Relaxed structures from a DFT study of a free-standing 0.69 nm thick (111) film of Al (Fm-3m); 3 atomic layers, with 7.3 Cl atoms/nm² adsorbed in an ordered layer on the top face

They can include metastable forms, forms that only their symmetry keeps from distorting, and reference structures, such as a clean host or a free molecule. Many lattices were held, and may come from another functional.

A film (6 Al and 1 Cl atoms), relaxed in PBEsol:
7
Lattice="4.2303 2.4424 0 -1.4101 2.4424 0 0 0 19.6" pbc="T T F"
Al 0.071 1.675 7.269
Al 2.89 1.672 7.363
Al 1.456 0.841 9.611
Al 2.9 3.302 9.79
Al 1.342 2.409 11.922
Al 4.204 2.433 12.368
Cl 4.091 2.371 14.523

A film (6 Al and 1 Cl atoms), relaxed in PBEsol:
7
Lattice="4.2303 2.4424 0 -1.4101 2.4424 0 0 0 19.6" pbc="T T F"
Al 1.429 4.018 7.345
Al 0.027 1.583 7.506
Al 2.801 3.136 9.684
Al 0.004 3.154 9.893
Al 1.464 2.383 12.131
Al 2.716 4.822 12.07
Cl 0.522 1.305 14.009

A film (6 Al and 1 Cl atoms), relaxed in PBEsol:
7
Lattice="4.2303 2.4424 0 -1.4101 2.4424 0 0 0 19.6" pbc="T T F"
Al -0.006 1.625 7.302
Al 1.419 4.075 7.447
Al 1.368 0.794 9.637
Al 2.791 3.242 9.817
Al 0.035 0.023 12.026
Al 1.319 2.389 12.018
Cl 2.977 1.741 13.893

A film (6 Al and 1 Cl atoms), relaxed in PBEsol:
7
Lattice="4.2303 2.4424 0 -1.4101 2.4424 0 0 0 19.6" pbc="T T F"
Al 3.141 1.817 6.995
Al 0.335 1.825 7.36
Al 2.858 3.283 9.335
Al 1.495 0.867 9.926
Al 3.741 2.164 11.697
Al 0.949 2.18 12.497
Cl 1.616 0.937 14.33

A film (6 Al and 1 Cl atoms), relaxed in r2SCAN:
7
Lattice="4.2303 2.4424 0 -1.4101 2.4424 0 0 0 19.6" pbc="T T F"
Al 3.511 2.031 6.917
Al 0.693 2.033 7.537
Al 2.823 3.262 9.262
Al 1.419 0.823 10.054
Al 3.542 2.049 11.617
Al 0.725 2.051 12.471
Cl 1.421 0.825 14.282

A film (6 Al and 1 Cl atoms), relaxed in r2SCAN:
7
Lattice="4.2303 2.4424 0 -1.4101 2.4424 0 0 0 19.6" pbc="T T F"
Al 0.003 1.654 7.363
Al 2.829 1.661 7.503
Al 1.355 0.844 9.666
Al 2.786 3.3 9.866
Al 1.341 2.345 12.012
Al 0.022 0.067 12.074
Cl 2.86 2.188 13.938
